Relaxed structures: HfSi on amorphous HfO2

The learned potential PET-MAD made the oxide and the electrode by melting and quenching. DFT then relaxed the atoms toward forces of 0.1 eV/Å.

A periodic stack of oxide and electrode (Hf76O84Si33), relaxed in r2SCAN:
193
Lattice="10.5 0 0 0 10.5 0 0 0 27.1115" pbc="T T T"
Hf 5.94 3.899 0.11
Hf 4.329 10.299 0.117
Hf 0.964 1.381 0.287
Hf 2.066 4.493 0.586
O 7.664 5.212 0.666
Hf 10.19 8.543 0.664
Hf 7.641 1.101 0.755
O 5.611 1.951 0.836
O 9.582 1.834 0.993
O 10.392 4.788 1.125
O 0.986 10.064 1.181
O 8.752 9.846 1.336
O 1.223 7.624 1.634
O 6.64 7.313 1.8
O 3.78 9.36 1.833
O 6.341 10.212 1.795
O 1.553 2.589 1.857
O 5.426 4.55 2.021
O 7.548 2.867 2.191
O 9.336 7.383 2.174
O 2.211 5.37 2.283
Hf 9.609 3.166 2.575
Hf 7.112 5.501 2.732
Hf 7.856 8.709 2.79
Hf 2.042 9.082 2.821
O 3.875 1.317 2.881
Hf 5.427 2.737 2.937
Hf 0.446 6.102 2.944
O 8.969 4.937 3.332
Hf 5.043 10.201 3.371
O 1.305 0.298 3.73
Hf 2.197 2.288 3.777
O 0.767 3.879 3.895
O 9.16 1.934 4.094
O 1.222 7.733 4.144
O 6.175 1.367 4.231
O 3.911 3.353 4.242
O 7.513 6.851 4.256
O 6.514 9.188 4.273
O 9.08 9.424 4.32
O 3.659 9.099 4.358
O 6.556 4.145 4.482
Hf 10.222 0.481 5.042
O 4.57 6.196 5.074
O 10.435 5.891 5.204
Hf 7.474 2.382 5.478
O 1.042 2.032 5.564
Hf 8.381 5.748 5.652
Hf 4.681 4.408 5.841
Hf 4.324 7.928 5.923
Hf 0.581 3.996 6.005
Hf 7.606 9.25 6.028
O 8.981 3.75 6.112
Hf 0.576 7.711 6.102
O 8.23 0.651 6.227
O 2.686 4.026 6.397
O 8.951 7.69 6.454
O 0.16 9.776 6.605
O 2.486 8.155 6.663
O 5.774 9.01 6.659
O 5.982 2.842 6.758
Si 6.887 5.803 7.899
Si 0.691 5.818 8.189
Si 0.342 9.579 8.348
Si 4.596 6.079 8.393
Hf 2.676 3.959 8.47
Hf 8.967 7.423 8.646
Hf 5.86 3.468 8.719
Hf 2.337 7.808 8.697
Hf 9.019 4.552 9.31
Si 0.586 2.91 9.629
Si 7.108 9.028 9.604
Si 4.049 1.843 9.785
Hf 1.78 0.519 9.967
Hf 6.391 5.915 10.567
Si 3.835 6.851 10.695
Si 4.113 4.255 10.784
Hf 9.802 9.445 10.848
Hf 4.837 9.844 10.849
Si 7.457 3.354 10.896
Hf 1.376 5.486 10.883
Si 9.485 6.656 11.168
Si 7.472 0.253 11.291
Si 2.271 8.874 11.466
Hf 9.686 2.136 11.695
Hf 2.36 2.554 11.958
Hf 5.481 2.163 12.18
Hf 7.478 8.05 12.217
Si 0.824 0.193 12.744
Hf 8.56 4.937 13.05
Hf 4.342 7.801 13.125
Hf 0.732 7.549 13.2
Si 0.688 4.279 13.329
Si 6.183 5.937 13.271
Hf 3.392 4.964 13.36
Si 5.994 9.851 13.504
Si 7.715 2.378 13.596
Hf 3.334 10.464 13.655
Hf 8.713 10.377 13.832
Si 3.924 2.545 14.367
Hf 1.365 2.085 14.937
Hf 6.091 3.929 15.043
Si 2.621 7.099 15.211
Hf 7.404 7.701 15.241
Si 4.875 6.299 15.349
Si 9.969 8.568 15.275
Hf 6.11 1.068 15.531
Hf 0.168 5.826 15.568
Hf 9.088 2.752 15.772
Si 8.111 5.271 15.969
Si 3.397 0.75 16.193
Hf 4.77 8.853 16.24
Hf 3.296 4.367 16.483
Hf 1.594 9.224 16.913
Hf 8.679 10.293 16.986
Si 0.863 3.604 17.241
Si 0.354 1.204 17.478
Si 9.709 7.81 17.485
Si 5.213 2.852 17.618
Si 3.419 6.901 17.592
Si 7.494 2.173 17.725
Hf 6.048 5.87 17.709
Si 9.274 4.566 17.858
Si 7.012 8.381 17.998
Si 3.713 10.14 18.345
Hf 0.957 6.085 18.421
Hf 2.719 2.011 18.542
Hf 6.136 0.45 19.127
O 6.413 5.449 19.671
O 0.356 6.124 20.366
O 2.453 1.985 20.602
Hf 6.653 7.237 20.611
O 5.953 1.889 20.773
O 8.516 3.958 20.939
O 4.758 7.514 20.913
O 6.613 9.954 20.99
Hf 1.58 0.104 21.097
Hf 6.482 3.906 21.091
O 8.416 8.088 21.222
O 1.786 8.52 21.239
O 10.133 9.987 21.202
O 3.596 10.159 21.385
O 4.464 4.141 21.458
Hf 10.385 7.78 21.483
Hf 10.178 4.617 21.589
Hf 2.874 3.329 22.116
Hf 5.154 0.656 22.171
O 0.589 2.893 22.212
O 6.612 5.884 22.207
Hf 3.591 8.289 22.172
Hf 8.309 10.02 22.189
O 1.836 5.133 22.394
O 9.69 6.19 22.736
O 1.565 0.36 23.13
O 6.902 3.487 23.107
O 4.062 1.991 23.2
O 6.768 0.583 23.395
O 9.149 1.072 23.364
O 0.138 8.439 23.42
O 4.889 9.322 23.37
O 8.044 8.815 23.805
Hf 0.331 1.964 23.99
Hf 6.152 5.295 24.033
O 2.649 7.609 23.979
O 4.114 5.586 24.193
O 2.279 3.353 24.298
Hf 1.996 5.439 24.344
Hf 7.614 2.169 24.521
O 9.372 3.23 24.618
Hf 9.408 7.285 24.617
O 6.016 7.343 24.737
Hf 1.493 9.366 24.719
Hf 6.371 9.498 24.808
O 5.679 3.355 25.201
O 7.909 5.64 25.214
O 0.088 5.654 25.216
Hf 3.911 2.345 25.308
O 5.005 0.6 25.445
O 0.573 0.547 25.526
Hf 4.056 7.221 25.641
O 7.539 0.451 25.943
O 0.381 8.235 25.872
O 3.092 9.073 26.043
O 2.545 6.003 26.329
O 0.749 3.245 26.429
Hf 9.383 4.37 26.377
O 8.561 7.921 26.426
O 7.77 2.964 26.524
O 5.305 5.786 26.581
O 5.548 8.685 26.637
O 2.919 1.192 26.756
Hf 6.902 6.969 26.92
O 3.763 3.631 26.954

A periodic stack of oxide and electrode (Hf76O84Si33), relaxed in r2SCAN:
193
Lattice="10.5 0 0 0 10.5 0 0 0 26.5743" pbc="T T T"
O 4.087 3.553 0.003
Hf 2.867 1.829 0.092
Hf 6.458 2.851 0.508
O 4.314 6.152 0.562
Hf 5.424 10.303 0.849
Hf 6.111 6.882 0.919
O 1.989 5.708 1.016
O 1.439 8.327 0.995
O 4.293 8.589 1.013
O 7.003 8.848 1.03
O 9.976 5.319 1.157
O 9.596 8.11 1.439
O 2.253 0.405 1.47
O 4.964 1.709 1.546
Hf 0.181 9.896 1.615
Hf 0.365 3.641 1.839
Hf 3.688 4.661 1.826
O 10.338 1.645 1.862
O 7.687 6.029 1.889
O 2.378 2.983 2.033
O 5.72 4.219 2.093
Hf 0.59 6.792 2.189
O 7.424 2.414 2.404
O 8.801 10.117 2.709
O 5.878 7.479 2.876
Hf 7.999 8.217 2.881
O 5.454 10.23 2.936
Hf 2.257 1.172 3.338
O 2.504 7.435 3.283
Hf 4.196 8.643 3.285
Hf 7.409 4.505 3.353
O 0.946 5.006 3.379
Hf 5.804 1.722 3.487
O 9.289 3.575 3.586
O 0.762 10.113 3.612
Hf 9.169 1.361 3.685
O 3.808 5.1 3.792
O 9.674 7.279 3.766
O 3.911 2.089 4.272
O 0.805 2.107 4.38
O 3.169 10.156 4.39
O 7.334 1.046 4.615
O 6.146 3.504 4.606
O 7.545 5.942 4.819
O 7.409 8.57 4.829
Hf 0.636 3.978 5.07
Hf 2.895 6.515 5.109
O 4.447 7.947 5.127
O 9.529 0.376 5.473
Hf 4.406 3.901 5.588
Hf 0.547 9.466 5.617
Hf 9.398 6.732 5.741
O 1.06 7.426 5.67
O 2.338 4.62 5.782
Hf 6.214 7.058 5.971
Hf 7.646 10.151 6.119
O 9.883 4.92 6.155
O 4.629 5.799 6.187
Hf 3.674 0.545 6.269
O 5.58 0.113 6.452
O 9.395 8.652 6.638
O 3.699 2.447 6.789
O 1.852 10.224 6.831
O 6.715 8.527 7.284
Si 6.386 3.93 7.961
Si 7.765 5.781 8.114
Hf 5.444 9.786 8.504
Hf 8.523 8.273 8.591
Hf 4.046 2.883 8.806
Si 7.899 0.364 8.895
Si 1.129 2.229 8.912
Si 3.519 7.889 8.966
Hf 2.309 10.344 9.022
Si 1.909 4.464 9.1
Hf 1.005 7.401 9.689
Si 5.857 4.962 10.07
Si 5.551 7.381 10.116
Hf 6.971 2.351 10.379
Si 4.59 0.895 10.533
Hf 9.797 0.751 10.61
Hf 8.417 5.953 10.715
Si 0.531 5.162 10.867
Hf 3.339 5.784 11.063
Si 9.336 3.4 11.186
Si 9.553 8.416 11.309
Hf 7.023 9.416 11.287
Hf 2.257 2.193 11.376
Si 4.704 3.446 11.487
Hf 3.928 9.039 11.553
Si 1.268 9.57 11.628
Si 5.864 7.069 12.74
Si 7.71 1.116 12.766
Si 1.537 4.314 12.909
Hf 7.028 4.214 13.004
Hf 1.015 7.056 12.977
Hf 4.917 1.412 13.107
Hf 10.205 2.272 13.426
Si 9.651 4.883 13.474
Hf 8.355 7.172 13.604
Hf 9.672 9.831 13.638
Hf 3.937 4.59 13.838
Si 3.709 7.402 13.753
Si 2.374 2.125 14.098
Hf 6.29 9.489 14.259
Hf 2.496 9.87 14.261
Si 8.347 1.078 15.259
Si 5.963 3.715 15.501
Hf 1.226 4.242 15.603
Si 10.211 6.576 15.611
Hf 5.863 6.492 15.651
Hf 8.606 3.976 15.852
Hf 0.481 1.145 16.041
Hf 4.214 1.517 15.958
Si 0.639 8.936 15.96
Si 4.345 9.086 16.1
Hf 2.6 6.954 16.207
Hf 8.478 8.948 16.367
Si 3.811 4.389 16.516
Si 6.356 0.044 16.835
Si 8.237 6.387 17.398
Si 2.329 2.444 17.515
Si 10.398 3.33 17.813
Hf 2.424 9.965 17.868
Hf 8.253 1.622 18.027
Hf 6.66 4.404 18.209
Si 4.449 5.949 18.18
Si 10.221 10.081 18.168
Hf 0.242 7.487 18.45
Hf 5.52 8.415 18.457
Hf 2.005 4.822 18.599
Si 2.845 7.481 19.01
O 6.956 2.554 19.314
O 2.537 0.433 19.733
O 7.046 7.997 19.766
Hf 1.14 1.962 20.017
O 5.267 9.818 20.122
Hf 8.29 6.402 20.162
O 6.863 4.942 20.371
O 1.884 3.951 20.518
O 10.145 7.517 20.502
O 4.475 2.413 20.924
O 9.964 1.8 20.984
Hf 3.905 0.427 21.177
Hf 6.362 3.204 21.201
Hf 1.053 5.919 21.289
Hf 6.749 9.165 21.384
O 9.552 5.261 21.456
O 8.698 9.83 21.515
O 2.195 1.667 22.012
O 3.084 5.762 22.074
O 7.925 7.443 22.099
Hf 3.168 3.576 22.16
O 3.006 9.297 22.168
O 6.644 0.626 22.345
O 7.942 2.938 22.386
Hf 8.962 1.076 22.527
Hf 9.908 8.468 22.472
O 5.455 8.134 22.561
O 5.173 4.03 22.729
O 1.144 7.429 22.676
O 0.98 4.473 22.954
Hf 3.419 7.48 23.132
O 0.261 10.228 23.077
Hf 9.272 4.303 23.15
O 4.178 0.763 23.312
Hf 2.22 0.004 23.696
O 10.005 2.501 23.879
Hf 6.897 7.231 23.886
O 7.691 5.318 24.014
O 3.127 3.583 24.236
O 8.896 8.331 24.244
Hf 5.935 0.732 24.326
O 5.047 6.434 24.383
O 8.353 0.636 24.53
Hf 5.024 4.394 24.736
O 2.849 8.782 24.775
Hf 1.474 4.632 24.891
O 10.026 5.197 24.946
O 2.489 6.284 24.883
O 6.356 9.262 24.852
O 6.076 2.651 24.992
O 1.536 1.068 25.315
Hf 9.893 1.761 25.686
Hf 8.164 9.357 25.834
O 4.287 0.604 25.895
O 7.545 7.142 25.951
Hf 8.508 5.307 26.245
O 6.481 4.836 26.334
O 0.954 3.222 26.412
O 9.844 10.371 26.438
O 8.578 3.194 26.508
Hf 2.871 7.523 26.478
O 6.947 0.758 26.57

A periodic stack of oxide and electrode (Hf76O84Si33), relaxed in r2SCAN:
193
Lattice="10.5 0 0 0 10.5 0 0 0 25.9819" pbc="T T T"
O 6.034 4.183 0.035
O 3.262 4.424 0.023
O 4.793 9.578 0.215
O 9.7 0.491 0.344
O 9.721 7.871 0.387
Hf 4.781 5.747 0.526
O 7.512 9.294 0.489
O 8.243 5.812 0.644
Hf 8.097 3.843 0.687
O 3.342 7.238 0.705
O 5.656 1.635 1.177
Hf 3.864 2.873 1.334
O 10.001 3.094 1.3
Hf 1.135 7.486 1.27
O 5.881 7.199 1.517
Hf 7.893 7.644 1.632
O 1.956 3.364 1.928
O 1.125 0.526 2.069
Hf 4.503 8.68 2.123
Hf 9.769 1.337 2.303
O 4.595 4.71 2.287
O 2.495 8.802 2.388
O 7.629 3.202 2.511
O 0.845 5.966 2.664
O 10.406 8.412 2.789
O 8.018 0.554 2.939
Hf 6.237 1.66 3.141
O 5.053 10.323 3.136
O 4.254 2.404 3.297
O 8.24 6.103 3.437
O 7.318 8.472 3.359
Hf 1.142 4.072 3.676
Hf 1.408 9.731 3.785
O 9.832 2.796 3.868
O 4.355 8.093 4.098
Hf 4.505 4.254 4.242
Hf 10.273 6.948 4.249
O 10.195 0.263 4.331
Hf 8.317 4.192 4.356
O 6.337 3.385 4.54
O 2.678 5.141 4.532
Hf 8.141 9.899 4.753
O 10.252 5.022 4.872
O 1.472 7.887 4.908
O 6.482 0.773 5.002
O 1.588 2.586 5
Hf 7.028 7.049 5.018
O 2.717 0.109 5.079
O 5.195 5.954 5.129
Hf 4.805 9.831 5.213
O 8.959 8.058 5.27
Hf 3.279 6.956 5.402
O 6.516 8.864 5.733
Hf 10.046 1.883 5.788
O 7.786 5.42 5.918
O 8.306 2.942 6.109
O 4.135 3.294 6.144
O 8.835 0.383 6.477
Hf 2.742 1.722 6.466
Hf 6.114 2.353 6.46
O 3.796 8.513 6.633
O 4.639 0.805 6.701
O 0.858 2.016 7.298
Hf 4.508 4.684 7.789
Hf 7.87 4.646 7.927
Hf 8.102 1.171 8.298
Si 8.468 7.283 8.335
Hf 3.434 7.615 8.447
Si 7.058 9.161 8.51
Si 6.084 6.676 8.566
Hf 5.06 0.439 8.743
Hf 0.128 2.884 9.022
Si 2.16 5.014 9.007
Si 6.014 2.871 9.098
Si 2.426 0.419 9.201
Hf 10.465 6.225 9.8
Hf 9.306 9.379 9.957
Si 1.396 8.802 10.164
Hf 3.504 2.885 10.343
Si 5.056 7.648 10.548
Hf 5.667 4.98 10.747
Si 8.582 4.316 10.757
Si 6.489 9.606 10.806
Si 8.935 1.649 10.874
Hf 7.77 7.062 10.962
Si 1.176 4.135 11.204
Hf 0.97 1.023 11.406
Hf 3.637 9.729 11.373
Hf 2.562 6.661 11.473
Hf 6.269 1.648 11.57
Si 3.731 1.659 12.609
Si 3.743 4.714 12.597
Hf 0.3 8.485 12.714
Hf 8.269 10.168 12.815
Si 7.342 5.038 12.861
Hf 10.088 5.548 12.868
Hf 5.389 7.101 13.144
Si 5.394 9.832 13.267
Hf 8.923 2.752 13.442
Hf 1.771 3.126 13.642
Si 8.236 7.504 13.653
Si 2.88 8.46 13.703
Si 0.367 0.611 13.976
Hf 5.338 3.633 14.299
Si 6.446 1.125 14.422
Hf 2.5 6.014 14.805
Hf 3.458 0.465 14.919
Si 0.067 4.462 15.244
Si 10.115 7.07 15.237
Hf 7.96 5.423 15.472
Hf 6.531 8.903 15.459
Hf 8.728 0.313 15.638
Si 5.177 6.415 15.592
Si 7.642 2.76 15.82
Hf 1.175 9.126 15.882
Si 3.274 2.906 16.059
Hf 0.755 1.838 16.374
Si 1.732 4.519 17.014
Hf 5.5 1.464 17.255
Si 2.788 7.609 17.415
Hf 4.26 4.974 17.528
Si 3.172 10.118 17.526
Si 9.89 4.26 17.584
Si 6.673 6.38 17.605
Hf 8.852 7.901 17.643
Si 6.798 3.921 17.824
Si 7.308 10.068 17.809
Si 10.123 10.358 17.795
Hf 5.27 8.456 18.293
Hf 8.527 1.949 18.353
O 2.235 0.303 18.915
O 1.868 7.266 18.912
O 4.573 1.876 19.364
O 3.836 5.184 19.559
Hf 1.734 5.293 19.604
O 9.475 8.004 19.649
Hf 1.069 9.046 19.691
O 1.704 3.221 20.111
Hf 5.661 5.794 20.15
O 8.243 1.483 20.316
O 5.138 7.994 20.288
Hf 2.829 1.572 20.352
Hf 8.448 9.846 20.511
O 6.45 3.926 20.647
Hf 6.185 1.852 20.671
O 10.294 5.065 20.699
O 6.422 10.327 21.001
O 2.611 9.72 21.181
O 7.54 6.136 21.293
O 0.973 7.665 21.308
O 10.395 9.938 21.278
O 2.287 5.249 21.632
Hf 9.598 7.005 21.569
Hf 4.668 9.522 21.555
O 4.361 1.169 21.828
Hf 8.091 4.197 21.929
O 8.053 8.427 21.987
Hf 0.873 3.773 22.078
O 4.936 6.042 22.091
O 1.943 1.988 22.27
O 7.052 2.491 22.588
O 9.622 2.807 22.576
Hf 1.208 9.116 22.798
O 9.537 5.473 22.952
Hf 6.549 7.048 23
Hf 3.311 5.56 23.255
O 5.215 8.72 23.269
O 4.223 3.602 23.492
O 7.043 4.943 23.521
O 2.535 7.494 23.492
O 10.201 7.864 23.611
Hf 3.295 1.708 23.741
O 1.664 4.322 23.893
O 2.798 10.2 23.903
O 0.024 10.393 24.058
O 7.871 0.153 24.212
Hf 6.062 3.26 24.153
Hf 9.33 1.755 24.275
O 5.22 1.343 24.398
O 7.829 7.421 24.511
O 4.821 6.583 24.616
O 0.759 2.115 24.908
Hf 9.486 6.124 24.882
Hf 3.65 8.423 24.891
Hf 9.006 9.154 24.875
O 9.509 4.047 25.097
O 7.623 2.273 25.398
Hf 6.372 0.369 25.722
O 1.706 8.932 25.787
Hf 1.261 0.372 25.945
O 2.955 1.649 25.915
Hf 1.132 3.905 25.93
O 0.771 5.911 25.9

A periodic stack of oxide and electrode (Hf76O84Si33), relaxed in r2SCAN:
193
Lattice="10.5 0 0 0 10.5 0 0 0 25.7843" pbc="T T T"
Hf 3.25 9.383 0.085
Hf 5.674 1.949 0.179
Hf 8.308 4.689 0.159
Hf 8.687 9.287 0.178
Hf 5.636 6.874 0.335
O 4.619 0.285 0.75
O 6.91 8.613 0.744
O 2.041 0.491 0.789
O 9.834 7.838 0.998
O 1.674 5.693 1.082
O 7.139 0.853 1.191
O 7.151 5.881 1.349
O 1.769 8.273 1.268
O 4.217 5.674 1.542
O 4.345 8.243 1.525
O 9.716 5.119 1.572
O 5.193 3.074 1.711
O 2.547 3.187 1.688
O 0.054 2.252 1.781
O 7.985 3.419 2.029
O 9.351 10.113 1.997
Hf 5.918 9.848 2.197
Hf 0.778 4.166 2.369
Hf 8.622 1.591 2.488
Hf 2.859 6.987 2.453
Hf 2.701 1.25 2.687
Hf 0.078 8.593 2.752
Hf 4.488 4.3 3.096
Hf 8.159 5.278 3.138
O 1.525 10.131 3.239
O 4.37 0.249 3.337
O 9.089 7.149 3.443
O 2.425 5.026 3.504
O 7.077 0.659 3.631
O 6.103 8.602 3.704
O 6.148 5.124 3.765
O 1.224 7.205 3.782
O 10.038 4.093 3.977
O 3.932 2.591 4.062
O 3.707 7.179 4.286
O 9.319 1.43 4.489
O 1.735 1.805 4.527
O 10.109 9.233 4.824
Hf 5.455 1.403 4.86
O 8.116 5.57 5.201
O 6.452 2.991 5.319
Hf 2.264 6.05 5.347
Hf 4.9 8.577 5.31
Hf 1.355 10.335 5.259
Hf 8.158 10.284 5.256
O 4.029 4.711 5.507
Hf 9.363 7.127 5.452
Hf 10.314 2.854 5.622
O 3.019 9.461 5.657
O 6.137 10.258 5.765
Hf 3.042 3.026 5.946
O 1.38 4.143 5.982
Hf 6.281 4.92 5.952
O 5.578 6.897 6.149
O 8.045 8.442 6.063
O 0.593 6.626 6.373
O 4.284 1.608 6.585
O 0.719 1.195 6.714
O 8.546 0.321 7.132
Si 8.694 3.89 7.536
Hf 8.338 8.831 8.129
Si 8.023 6.168 8.206
Hf 5.598 7.133 8.176
Si 5.565 9.736 8.347
Hf 0.151 6.03 8.412
Si 4.689 4.574 8.522
Hf 0.263 0.683 8.703
Hf 4.522 1.736 8.731
Si 2.971 6.373 8.725
Hf 7.716 1.319 8.797
Si 10.033 3.168 9.361
Si 0.351 8.56 9.435
Hf 3.149 9.178 9.469
Hf 2.276 3.944 9.826
Hf 7.279 4.179 9.857
Si 2.322 1.216 10.234
Si 8.953 9.946 10.441
Si 4.711 3.621 10.735
Hf 8.41 6.979 10.818
Hf 4.76 6.298 10.916
Hf 6.265 9.589 10.872
Si 6.178 1.815 10.97
Si 10.444 4.921 11.012
Hf 1.816 6.926 11.295
Hf 8.701 1.875 11.675
Si 3.76 8.777 11.959
Hf 0.867 10.074 11.973
Hf 3.894 1.347 12.418
Hf 1.024 2.788 12.507
Si 3.209 4.54 12.473
Si 8.658 4.703 12.506
Si 6.47 7.385 12.666
Si 10.178 7.634 12.707
Hf 6.102 3.901 12.932
Hf 8.351 9.422 12.976
Si 6.662 1.057 13.369
Si 9.897 1.004 13.891
Hf 0.885 5.602 13.916
Hf 4.107 6.738 13.961
Si 1.855 8.197 13.976
Si 3.748 9.694 14.19
Hf 8.395 6.708 14.56
Si 10.321 9.19 14.653
Hf 8.61 3.313 14.797
Hf 6.184 8.881 14.81
Hf 1.945 0.923 15.01
Si 0.791 3.3 15.126
Hf 3.442 3.851 15.172
Si 6.031 4.649 15.502
Hf 5.082 1.188 15.583
Si 10.233 5.14 16.235
Hf 8.428 10.476 16.183
Si 2.467 6.421 16.27
Hf 3.205 9.071 16.79
Hf 0.05 7.679 16.933
Si 7.7 7.86 16.988
Si 0.555 10.338 16.964
Si 3.173 1.982 17.263
Si 8.199 2.457 17.278
Hf 5.131 6.688 17.301
Si 5.802 9.495 17.29
Hf 8.056 5.175 17.621
Si 2.779 4.429 17.746
Hf 0.408 2.713 17.828
Hf 5.402 3.458 17.92
Si 6.53 1.092 18.1
O 0.249 7.841 18.949
O 2.902 9.076 18.986
O 1.031 1.431 19.443
O 6.8 4.618 19.462
O 5.021 6.87 19.524
O 8.988 5.768 19.609
Hf 1.012 9.665 19.57
O 4.379 0.618 19.933
O 4.567 3.318 19.935
O 10.145 3.394 19.931
Hf 4.704 9.162 19.898
Hf 2.927 1.931 20.138
Hf 7.186 6.742 20.073
Hf 3.864 5.302 20.198
O 6.732 8.686 20.154
O 9.712 10.304 20.31
O 8.022 2.046 20.5
O 2.028 5.794 20.574
Hf 0.267 6.635 20.571
Hf 8.386 4.022 20.743
Hf 5.929 1.899 20.832
Hf 10.206 1.7 21.119
O 1.904 0.341 21.329
O 8.858 7.734 21.294
O 1.093 8.331 21.398
Hf 8.117 9.654 21.378
O 6.279 0.118 21.696
O 7.308 5.667 21.946
O 4.069 8.924 21.919
O 4.047 2.037 21.968
O 4.568 5.176 22.048
O 1.365 2.849 22.215
O 10.101 5.682 22.263
O 6.664 3.058 22.432
O 9.28 3.195 22.486
O 8.977 0.615 22.565
Hf 2.194 9.371 22.705
O 7.29 8.629 23.14
Hf 8.589 6.922 23.247
Hf 5.924 4.738 23.336
Hf 5.526 9.668 23.398
Hf 2.815 1.878 23.476
Hf 0.341 4.189 23.543
Hf 8.165 1.938 23.824
O 1.235 0.561 23.913
O 3.653 10.492 23.985
O 6.471 0.769 24.304
O 1.795 5.484 24.369
O 9.659 8.242 24.374
O 7.139 6.086 24.541
O 1.981 8.348 24.492
O 9.687 5.68 24.718
O 4.149 2.833 24.766
O 4.862 8.33 24.808
O 1.642 3.034 24.867
O 9.613 3.097 24.941
O 4.697 5.433 24.912
O 6.976 3.371 25.019
O 9.213 0.621 25.237
Hf 0.716 7.049 25.439
Hf 0.509 1.472 25.635
Hf 3.067 4.47 25.696
